Relaxed surfaces of Pt2GaAsS2 (P21)

Miller indices refer to the conventional cell with roughly a = 5.9 Å, b = 5.9 Å, c = 5.9 Å, beta = 90.2°. A slab's termination, or an adsorbate's site, needn't be the most stable one. Unless it was free, the lattice is the bulk crystal's, which may come from another functional.

A (100) slab (4 As, 4 Ga, 8 Pt and 8 S atoms), relaxed in r2SCAN:
24
Lattice="5.9015 0 0 0 5.8792 0 0 0 24.5685" pbc="T T F"
S 2.249 3.691 6.939
S 0.714 0.772 7.267
Pt 2.881 5.855 7.844
Pt 0.084 2.961 7.951
Ga 3.471 2.336 8.408
As 5.167 5.24 8.43
Ga 2.084 5.161 10.13
As 0.478 2.208 10.156
Pt 2.722 2.886 10.78
Pt 5.659 5.848 10.784
S 4.943 3.564 11.407
S 3.361 0.632 11.487
S 1.929 3.572 13.081
S 0.347 0.625 13.161
Pt 5.532 2.908 13.784
Pt 2.568 5.826 13.789
Ga 3.206 2.221 14.439
As 4.811 5.148 14.412
As 0.123 2.3 16.138
Ga 1.819 5.276 16.16
Pt 5.206 0.022 16.617
Pt 2.408 2.916 16.725
S 4.576 3.712 17.301
S 3.041 0.752 17.63
